Relaxed structures from a DFT study of these cases:
- tricarbonyl(trimethylenemethane)ruthenium adsorbed on a full inhibitor layer of hexanethiol (bound by HexSH → C6H13S* + ½ H2; 5.6 per nm²) on bare TiN(100)
- the reaction [C6H13S]* + Ru(tmm)(CO)3 → [C6H13S]Ru(tmm)(CO)2* + CO (Ru(tmm)(CO)3 = tricarbonyl(trimethylenemethane)ruthenium) at a full inhibitor layer of hexanethiol (bound by HexSH → C6H13S* + ½ H2; 5.6 per nm²) on bare TiN(100)
- the reaction Ru(tmm)(CO)3 → Ru(tmm)(CO)2* + CO* (Ru(tmm)(CO)3 = tricarbonyl(trimethylenemethane)ruthenium) at a full inhibitor layer of hexanethiol (bound by HexSH → C6H13S* + ½ H2; 5.6 per nm²) on bare TiN(100)
- tricarbonyl(trimethylenemethane)ruthenium adsorbed on a full inhibitor layer of hexanethiol (bound by HexSH → C6H13S* + ½ H2; 5.6 per nm²), less one molecule per cell, on bare TiN(100)
- the reaction Ru(tmm)(CO)3 → Ru(tmm)(CO)2* + CO* (Ru(tmm)(CO)3 = tricarbonyl(trimethylenemethane)ruthenium) at a full inhibitor layer of hexanethiol (bound by HexSH → C6H13S* + ½ H2; 5.6 per nm²), less one molecule per cell, on bare TiN(100)
- the reaction [C6H13S]* + Ru(tmm)(CO)3 → [C6H13S]Ru(tmm)(CO)2* + CO (Ru(tmm)(CO)3 = tricarbonyl(trimethylenemethane)ruthenium) at a full inhibitor layer of hexanethiol (bound by HexSH → C6H13S* + ½ H2; 5.6 per nm²), less one molecule per cell, on bare TiN(100)

They can include metastable forms and reference structures, such as a clean host or a free molecule. Learned potentials proposed many of the starting structures, and made any amorphous part.

A slab (C61H123N80O3RuS9Ti80), relaxed in r2SCAN+rVV10 with the first 80 atoms held:
357
Lattice="13.3585 0 0 0 13.3585 0 0 0 32.5" pbc="T T F"
N 0 0 6
N 6.679 0 6
Ti 4.676 0.668 6
Ti 11.355 0.668 6
N 2.672 1.336 6
N 9.351 1.336 6
Ti 0.668 2.004 6
Ti 7.347 2.004 6
N 5.343 2.672 6
N 12.023 2.672 6
Ti 3.34 3.34 6
Ti 10.019 3.34 6
N 1.336 4.008 6
N 8.015 4.008 6
Ti 6.011 4.676 6
Ti 12.691 4.676 6
N 4.008 5.343 6
N 10.687 5.343 6
Ti 2.004 6.011 6
Ti 8.683 6.011 6
N 0 6.679 6
N 6.679 6.679 6
Ti 4.676 7.347 6
Ti 11.355 7.347 6
N 2.672 8.015 6
N 9.351 8.015 6
Ti 0.668 8.683 6
Ti 7.347 8.683 6
N 5.343 9.351 6
N 12.023 9.351 6
Ti 3.34 10.019 6
Ti 10.019 10.019 6
N 1.336 10.687 6
N 8.015 10.687 6
Ti 6.011 11.355 6
Ti 12.691 11.355 6
N 4.008 12.023 6
N 10.687 12.023 6
Ti 2.004 12.691 6
Ti 8.683 12.691 6
Ti 0 0 8.112
Ti 6.679 0 8.112
N 4.676 0.668 8.112
N 11.355 0.668 8.112
Ti 2.672 1.336 8.112
Ti 9.351 1.336 8.112
N 0.668 2.004 8.112
N 7.347 2.004 8.112
Ti 5.343 2.672 8.112
Ti 12.023 2.672 8.112
N 3.34 3.34 8.112
N 10.019 3.34 8.112
Ti 1.336 4.008 8.112
Ti 8.015 4.008 8.112
N 6.011 4.676 8.112
N 12.691 4.676 8.112
Ti 4.008 5.343 8.112
Ti 10.687 5.343 8.112
N 2.004 6.011 8.112
N 8.683 6.011 8.112
Ti 0 6.679 8.112
Ti 6.679 6.679 8.112
N 4.676 7.347 8.112
N 11.355 7.347 8.112
Ti 2.672 8.015 8.112
Ti 9.351 8.015 8.112
N 0.668 8.683 8.112
N 7.347 8.683 8.112
Ti 5.343 9.351 8.112
Ti 12.023 9.351 8.112
N 3.34 10.019 8.112
N 10.019 10.019 8.112
Ti 1.336 10.687 8.112
Ti 8.015 10.687 8.112
N 6.011 11.355 8.112
N 12.691 11.355 8.112
Ti 4.008 12.023 8.112
Ti 10.687 12.023 8.112
N 2.004 12.691 8.112
N 8.683 12.691 8.112
Ti 4.693 0.677 10.223
Ti 11.332 0.656 10.238
Ti 0.68 2.01 10.217
Ti 7.338 1.995 10.232
Ti 3.331 3.335 10.23
Ti 10.031 3.343 10.219
Ti 6.024 4.678 10.226
Ti 12.678 4.671 10.228
Ti 2.029 6.02 10.222
Ti 8.685 5.996 10.229
Ti 11.364 7.346 10.216
Ti 0.658 8.675 10.238
N 5.343 9.349 10.215
Ti 3.358 10.021 10.233
Ti 10.004 10.013 10.237
Ti 5.994 11.35 10.244
Ti 12.695 11.359 10.22
Ti 1.985 12.685 10.227
Ti 8.679 12.695 10.23
N 13.347 0.009 10.261
N 2.676 1.327 10.26
N 9.342 1.339 10.273
N 5.341 2.679 10.267
N 12.025 2.659 10.265
N 1.334 4.018 10.26
N 8.022 3.995 10.27
N 4.021 5.342 10.276
N 10.686 5.346 10.259
N 0.007 6.67 10.274
N 6.681 6.683 10.262
Ti 4.68 7.361 10.284
N 2.674 8.026 10.277
N 9.346 8.008 10.269
Ti 7.326 8.689 10.278
N 12.015 9.357 10.263
N 1.336 10.678 10.261
N 8.003 10.688 10.276
N 3.997 12.035 10.269
N 10.682 12.01 10.269
N 6.681 13.354 10.259
N 0.729 2.039 12.245
N 2.072 6.055 12.229
N 3.36 10.067 12.247
N 11.272 0.626 12.282
N 4.731 0.696 12.267
N 7.288 1.977 12.293
N 3.274 3.305 12.281
N 10.076 3.363 12.257
N 12.633 4.641 12.287
N 6.079 4.686 12.256
N 8.665 5.977 12.292
Ti 6.703 6.679 12.323
N 11.394 7.375 12.251
Ti 9.355 7.993 12.318
N 0.595 8.648 12.294
N 9.955 9.988 12.285
Ti 7.985 10.705 12.348
N 5.966 11.376 12.271
N 12.741 11.388 12.252
N 1.926 12.656 12.278
N 8.722 12.695 12.287
Ti 13.343 0.018 12.358
Ti 2.682 1.317 12.367
Ti 9.333 1.35 12.394
Ti 5.341 2.691 12.373
Ti 12.028 2.659 12.36
Ti 1.343 4.022 12.365
Ti 8.046 3.978 12.372
Ti 4.043 5.335 12.388
Ti 10.687 5.356 12.415
Ti 0 6.651 12.37
N 4.665 7.319 12.411
Ti 2.661 8.044 12.389
N 7.377 8.678 12.401
Ti 5.35 9.362 12.351
Ti 12.018 9.377 12.371
Ti 1.35 10.663 12.371
Ti 10.689 11.988 12.373
Ti 3.985 12.062 12.367
Ti 6.689 13.333 12.42
S 12.909 1.444 14.449
S 3.482 0.162 14.51
S 8.993 2.793 14.548
S 4.896 4.053 14.519
S 1.077 5.389 14.464
S 2.181 9.463 14.526
C 5.395 9.454 14.461
S 11.607 10.75 14.523
S 10.631 6.548 14.612
O 6.923 6.604 14.594
S 7.496 12.41 14.641
H 9.478 9.749 14.886
H 3.001 2.67 15.122
H 10.777 0.602 15.242
H 13.319 8.745 15.182
H 1.566 12.227 15.253
H 6.873 2.106 15.497
H 12.431 4.503 15.48
C 10.34 9.939 15.538
C 3.589 3.443 15.624
O 5.492 9.445 15.611
H 1.46 0.581 15.657
C 11.77 0.748 15.68
C 6.606 6.934 15.666
C 0.941 8.766 15.665
H 5.362 11.863 15.686
C 2.13 13.078 15.651
H 2.92 4.284 15.81
C 0.117 4.596 15.786
H 1.229 7.73 15.845
H 10.742 8.963 15.817
C 7.904 2.136 15.861
H 0.518 3.585 15.897
H 8.831 5.542 15.883
H 12.163 13.12 15.942
H 8.228 1.105 16.022
C 6.248 12.419 15.987
H 5.933 0.104 16.076
C 9.886 5.749 16.072
H 10.371 4.779 16.2
H 3.829 5.92 16.317
H 3.144 7.629 16.316
H 9.728 11.761 16.517
H 11.193 2.574 16.657
H 4.531 1.907 16.803
C 3.79 6.894 16.78
H 0.229 10.409 16.848
C 9.889 10.708 16.768
C 11.728 1.649 16.902
C 4.183 2.939 16.931
H 13.12 6.34 16.98
C 0.918 9.567 16.964
H 8.903 10.312 17.022
H 7.504 3.896 17.053
C 0.282 5.383 17.074
Ru 5.805 7.762 17.145
H 1.908 10.007 17.126
H 3.075 11.824 17.135
C 2.618 12.816 17.067
H 12.751 1.943 17.155
C 8.015 2.931 17.158
H 5.078 3.526 17.163
H 1.343 5.63 17.202
H 9.589 7.577 17.173
H 7.038 10.869 17.25
H 3.407 0.173 17.316
H 9.068 3.162 17.348
C 10.077 6.607 17.314
C 6.782 11.928 17.323
H 11.145 6.819 17.44
H 7.711 12.456 17.563
H 0.996 0.572 17.927
H 10.061 0.716 17.906
H 2.357 2.37 17.94
H 11.718 11.089 17.875
H 0.723 12.203 17.92
C 10.761 10.569 18.008
C 11.11 0.966 18.111
C 3.205 3.051 18.093
H 2.783 4.065 18.099
H 5.353 5.222 18.109
C 4.155 7.045 18.146
H 12.9 8.349 18.109
C 1.493 12.965 18.089
H 6.411 1.911 18.193
H 1.223 7.863 18.23
C 7.2 8.395 18.239
C 0.564 8.738 18.193
H 3.584 9.136 18.228
H 11.004 9.509 18.154
H 11.625 0.012 18.276
H 0.253 3.636 18.322
H 12.079 4.482 18.263
C 13.163 4.636 18.31
H 4.909 11.478 18.29
C 7.462 2.168 18.362
H 5.401 13.154 18.435
H 7.992 1.212 18.455
C 5.278 6.215 18.531
C 5.779 12.124 18.456
H 9.846 4.896 18.606
H 8.444 5.939 18.552
C 9.541 5.949 18.581
C 4.255 8.385 18.629
O 7.904 8.666 19.11
H 10.682 2.754 19.241
H 9.884 12.16 19.18
H 9.034 10.642 19.262
C 10.034 11.078 19.25
C 11.219 1.807 19.374
C 3.853 2.787 19.443
H 4.261 1.769 19.464
H 12.269 2.086 19.518
H 5.698 6.334 19.524
C 0.714 9.525 19.486
H 1.728 9.942 19.528
H 0.033 10.382 19.474
C 1.978 12.899 19.529
H 4.715 3.457 19.56
H 7.053 3.891 19.596
C 0.173 5.358 19.596
H 1.262 5.503 19.623
H 13.107 6.365 19.58
H 4.629 8.56 19.632
H 2.762 0.291 19.679
C 7.594 2.938 19.672
H 9.924 7.722 19.743
H 2.457 11.931 19.717
H 8.644 3.21 19.829
C 10.027 6.638 19.849
C 6.36 11.845 19.836
H 6.728 10.814 19.885
H 11.099 6.448 19.969
H 7.238 12.484 19.995
H 0.367 0.713 20.327
H 0.101 12.347 20.405
H 9.65 0.871 20.498
H 2.056 2.305 20.513
H 2.482 4 20.545
C 0.865 13.119 20.544
C 10.715 1.098 20.621
C 2.903 2.993 20.612
H 10.982 9.677 20.573
C 10.714 10.74 20.569
H 11.221 0.132 20.707
H 6.047 1.891 20.734
H 1.15 7.837 20.731
H 12.816 8.289 20.717
C 0.474 8.699 20.741
H 11.659 11.286 20.655
H 0.088 3.6 20.823
H 11.986 4.555 20.85
H 4.513 11.388 20.838
C 7.092 2.171 20.889
C 13.079 4.631 20.853
H 4.936 13.084 20.863
H 7.641 1.227 20.976
H 8.221 6.377 20.976
C 5.358 12.077 20.96
C 9.293 6.188 21.104
H 9.396 5.102 21.215
H 8.91 10.454 21.729
H 10.484 2.89 21.826
C 9.831 11.042 21.772
H 9.542 12.096 21.796
C 10.933 1.896 21.898
C 3.565 2.815 21.971
C 0.678 9.486 22.026
C 1.351 13.112 21.986
H 4.013 1.822 22.071
H 12 2.036 22.09
H 4.362 3.547 22.113
H 6.725 3.929 22.105
C 0.187 5.297 22.14
H 1.704 9.856 22.094
H 0.012 10.35 22.072
H 2.032 0.586 22.173
C 7.227 2.96 22.184
H 1.279 5.349 22.18
H 13.169 6.319 22.216
H 1.889 12.19 22.213
H 9.677 7.971 22.272
C 5.966 11.908 22.344
H 8.274 3.155 22.42
C 9.796 6.888 22.358
H 10.859 6.685 22.517
H 6.36 10.897 22.481
H 6.796 12.604 22.491
H 10.334 10.81 22.714
H 0.52 13.195 22.69
H 10.499 1.394 22.766
H 2.847 2.941 22.785
H 0.489 8.87 22.908
H 6.788 2.425 23.028
H 13.205 4.749 23.021
H 5.233 12.091 23.132
H 9.259 6.561 23.25

A slab (C54H117N80S9Ti80), relaxed in r2SCAN+rVV10 with the first 80 atoms held:
340
Lattice="13.3585 0 0 0 13.3585 0 0 0 30" pbc="T T F"
N 0 0 6
N 6.679 0 6
Ti 4.676 0.668 6
Ti 11.355 0.668 6
N 2.672 1.336 6
N 9.351 1.336 6
Ti 0.668 2.004 6
Ti 7.347 2.004 6
N 5.343 2.672 6
N 12.023 2.672 6
Ti 3.34 3.34 6
Ti 10.019 3.34 6
N 1.336 4.008 6
N 8.015 4.008 6
Ti 6.011 4.676 6
Ti 12.691 4.676 6
N 4.008 5.343 6
N 10.687 5.343 6
Ti 2.004 6.011 6
Ti 8.683 6.011 6
N 0 6.679 6
N 6.679 6.679 6
Ti 4.676 7.347 6
Ti 11.355 7.347 6
N 2.672 8.015 6
N 9.351 8.015 6
Ti 0.668 8.683 6
Ti 7.347 8.683 6
N 5.343 9.351 6
N 12.023 9.351 6
Ti 3.34 10.019 6
Ti 10.019 10.019 6
N 1.336 10.687 6
N 8.015 10.687 6
Ti 6.011 11.355 6
Ti 12.691 11.355 6
N 4.008 12.023 6
N 10.687 12.023 6
Ti 2.004 12.691 6
Ti 8.683 12.691 6
Ti 0 0 8.112
Ti 6.679 0 8.112
N 4.676 0.668 8.112
N 11.355 0.668 8.112
Ti 2.672 1.336 8.112
Ti 9.351 1.336 8.112
N 0.668 2.004 8.112
N 7.347 2.004 8.112
Ti 5.343 2.672 8.112
Ti 12.023 2.672 8.112
N 3.34 3.34 8.112
N 10.019 3.34 8.112
Ti 1.336 4.008 8.112
Ti 8.015 4.008 8.112
N 6.011 4.676 8.112
N 12.691 4.676 8.112
Ti 4.008 5.343 8.112
Ti 10.687 5.343 8.112
N 2.004 6.011 8.112
N 8.683 6.011 8.112
Ti 0 6.679 8.112
Ti 6.679 6.679 8.112
N 4.676 7.347 8.112
N 11.355 7.347 8.112
Ti 2.672 8.015 8.112
Ti 9.351 8.015 8.112
N 0.668 8.683 8.112
N 7.347 8.683 8.112
Ti 5.343 9.351 8.112
Ti 12.023 9.351 8.112
N 3.34 10.019 8.112
N 10.019 10.019 8.112
Ti 1.336 10.687 8.112
Ti 8.015 10.687 8.112
N 6.011 11.355 8.112
N 12.691 11.355 8.112
Ti 4.008 12.023 8.112
Ti 10.687 12.023 8.112
N 2.004 12.691 8.112
N 8.683 12.691 8.112
Ti 4.684 0.679 10.224
Ti 11.339 0.659 10.237
Ti 0.677 2.013 10.224
Ti 7.337 1.984 10.23
Ti 3.326 3.343 10.238
Ti 10.031 3.34 10.221
Ti 6.019 4.658 10.207
Ti 12.678 4.675 10.236
Ti 2.019 6.021 10.228
Ti 8.691 5.998 10.211
N 6.676 6.682 10.233
Ti 4.651 7.336 10.227
Ti 11.36 7.362 10.242
Ti 0.665 8.67 10.241
Ti 7.371 8.696 10.239
N 5.346 9.349 10.24
Ti 3.333 10.033 10.206
Ti 10.007 10.011 10.238
Ti 6.002 11.37 10.223
Ti 12.702 11.356 10.227
Ti 1.987 12.69 10.236
Ti 8.692 12.683 10.236
N 13.35 0.011 10.268
N 2.674 1.331 10.267
N 9.344 1.338 10.269
N 5.336 2.676 10.264
N 12.025 2.664 10.266
N 1.329 4.02 10.269
N 8.02 3.989 10.256
N 4.014 5.336 10.27
N 10.686 5.353 10.266
N 0.003 6.672 10.275
N 2.669 8.024 10.269
N 9.353 8.009 10.267
N 12.021 9.357 10.273
N 1.335 10.68 10.27
N 8.008 10.691 10.276
N 3.999 12.038 10.262
N 10.691 12.01 10.276
N 6.684 13.35 10.267
N 6.074 4.695 12.235
N 8.617 5.963 12.227
Ti 6.681 6.683 12.216
Ti 5.344 9.349 12.227
N 3.39 10.062 12.227
N 11.286 0.633 12.291
N 4.736 0.697 12.258
N 0.722 2.039 12.264
N 7.281 1.968 12.286
N 3.274 3.314 12.297
N 10.071 3.368 12.26
N 12.617 4.647 12.284
N 2.079 6.048 12.266
N 11.411 7.372 12.31
N 0.62 8.658 12.319
N 9.956 9.986 12.307
N 5.94 11.332 12.277
N 12.751 11.391 12.251
N 1.932 12.662 12.289
N 8.739 12.708 12.278
Ti 13.345 0.032 12.371
Ti 2.686 1.323 12.374
Ti 9.343 1.356 12.378
Ti 5.336 2.7 12.372
Ti 12.024 2.662 12.369
Ti 1.327 4.033 12.374
Ti 8.031 3.965 12.352
Ti 4.032 5.331 12.374
Ti 10.658 5.374 12.364
Ti 0.015 6.664 12.38
N 4.684 7.347 12.398
Ti 2.685 8.036 12.389
Ti 9.352 8.008 12.376
N 7.339 8.679 12.427
Ti 12.033 9.372 12.392
Ti 1.361 10.658 12.364
Ti 7.988 10.692 12.389
Ti 10.701 11.989 12.372
Ti 3.989 12.064 12.365
Ti 6.7 13.324 12.383
S 3.529 0.134 14.501
S 12.875 1.498 14.518
S 8.905 2.768 14.517
S 4.935 4.116 14.507
S 0.871 5.439 14.51
S 9.966 6.773 14.524
S 2.435 9.4 14.538
S 11.725 10.723 14.55
H 7.756 5.809 14.616
S 7.562 12.12 14.554
H 12.021 4.6 14.986
H 9.666 9.638 14.969
H 6.74 1.866 15.099
H 2.762 3.245 15.086
H 10.746 0.569 15.205
H 7.446 8.208 15.336
H 1.331 0.234 15.391
C 8.427 6.279 15.351
H 0.357 8.518 15.382
H 5.657 10.857 15.42
H 1.911 11.922 15.353
C 7.675 2.045 15.643
C 3.692 3.429 15.637
C 12.904 4.831 15.593
C 10.512 9.897 15.612
C 2.184 12.949 15.606
C 11.687 0.806 15.715
H 5.551 12.582 15.723
C 1.351 8.68 15.811
C 6.231 11.729 15.754
H 8.064 1.066 15.939
H 10.953 8.951 15.935
H 4.068 2.456 15.961
H 13.244 3.889 16.026
H 8.675 5.488 16.063
H 5.766 6.502 16.067
C 7.716 7.426 16.06
H 1.763 7.697 16.056
H 12.118 13.22 16.061
H 12.27 6.788 16.184
H 10.927 2.645 16.52
H 3.008 5.281 16.472
H 9.774 11.711 16.515
H 6.911 3.83 16.562
C 12.551 5.846 16.667
C 3.435 4.336 16.826
C 6.475 6.923 16.791
H 8.405 7.891 16.775
H 0.639 10.423 16.848
C 10.003 10.681 16.806
C 11.448 1.754 16.882
C 7.428 2.914 16.865
H 10.61 4.961 16.895
H 5.362 8.764 16.996
C 1.283 9.561 17.051
H 9.041 10.226 17.053
C 2.559 13.075 17.078
H 3.224 0.577 17.22
C 6.754 11.544 17.174
H 12.413 2.092 17.28
H 8.391 3.216 17.296
H 1.574 3.365 17.288
H 4.383 4.578 17.318
H 0.072 6.057 17.282
H 2.282 9.958 17.267
H 7.188 10.548 17.287
H 6.766 6.088 17.441
H 3.124 12.195 17.395
H 7.566 12.258 17.358
H 5.653 1.861 17.485
C 11.394 5.375 17.541
H 9.689 0.747 17.625
C 5.782 7.979 17.641
H 0.81 0.812 17.657
H 10.506 7.315 17.727
C 2.484 3.677 17.817
H 0.629 12.432 17.8
C 6.611 2.177 17.919
H 3.859 7.043 17.88
C 10.657 1.1 18.008
H 11.694 11.331 18.012
C 1.333 13.257 17.964
H 13.139 8.4 18.077
C 10.838 10.648 18.08
H 4.864 11.025 18.066
H 5.233 12.739 18.106
H 7.134 1.252 18.199
H 2.94 2.754 18.199
H 11.722 4.549 18.184
H 11.254 9.643 18.222
C 5.675 11.744 18.229
H 6.525 8.468 18.285
C 0.782 8.8 18.273
H 11.194 0.206 18.35
C 10.798 6.489 18.39
H 1.429 7.927 18.433
H 8.85 5.597 18.531
C 4.681 7.391 18.515
H 1.68 5.509 18.61
H 9.851 2.903 18.876
H 5.798 3.913 18.901
C 2.102 4.57 18.989
H 5.069 6.498 19.021
H 11.564 6.895 19.064
H 3.752 9.266 19.072
H 9.529 11.994 19.144
C 10.427 2.026 19.195
C 6.351 3.004 19.17
C 9.59 6.049 19.205
H 0.253 3.54 19.325
H 8.636 7.991 19.285
H 9.098 10.308 19.271
C 9.955 10.993 19.277
H 0.051 10.465 19.432
C 1.676 13.342 19.443
H 11.394 2.415 19.543
C 0.762 9.638 19.543
H 2.392 0.801 19.605
H 7.308 3.346 19.587
H 3.002 4.851 19.552
C 4.158 8.372 19.551
H 1.746 10.102 19.684
C 6.196 11.607 19.653
H 4.656 1.843 19.785
H 6.64 10.613 19.794
H 7.016 12.323 19.807
H 2.19 12.425 19.755
C 1.099 3.904 19.922
H 9.89 5.257 19.901
H 8.751 0.959 20.016
H 13.289 1.106 19.998
C 8.947 7.198 19.971
C 5.578 2.236 20.233
H 3.364 7.934 20.161
H 4.96 8.693 20.222
H 13.113 12.73 20.157
C 0.454 0.199 20.323
C 9.719 1.347 20.359
H 1.56 3.014 20.366
H 6.163 1.359 20.535
H 8.064 6.874 20.527
H 4.662 12.819 20.54
H 0.074 5.692 20.588
C 10.627 10.901 20.637
H 4.32 11.104 20.572
H 10.305 0.474 20.669
H 9.65 7.639 20.683
H 12.769 8.404 20.673
H 11.131 9.933 20.725
H 11.414 11.66 20.714
C 5.122 11.84 20.707
C 0.415 8.83 20.786
H 1.095 7.974 20.857
C 0.59 4.828 21.018
H 4.624 3.936 21.179
H 8.913 3.144 21.274
C 5.237 3.075 21.455
C 9.509 2.27 21.552
H 1.414 5.207 21.628
H 13.249 4.319 21.684
H 8.873 10.286 21.747
H 9.117 12.028 21.715
C 0.794 0.298 21.803
C 9.636 11.068 21.781
H 10.466 2.634 21.935
H 6.143 3.454 21.935
H 1.457 1.146 21.995
H 13.189 10.519 22.016
C 0.492 9.651 22.065
C 5.662 11.759 22.127
H 1.307 12.754 22.145
H 4.684 2.497 22.198
H 1.509 10.023 22.223
H 6.104 10.779 22.324
H 6.443 12.507 22.289
H 13.259 0.428 22.416
H 8.994 1.762 22.37
H 10.126 11.018 22.755
H 0.211 9.064 22.941
H 4.879 11.928 22.868
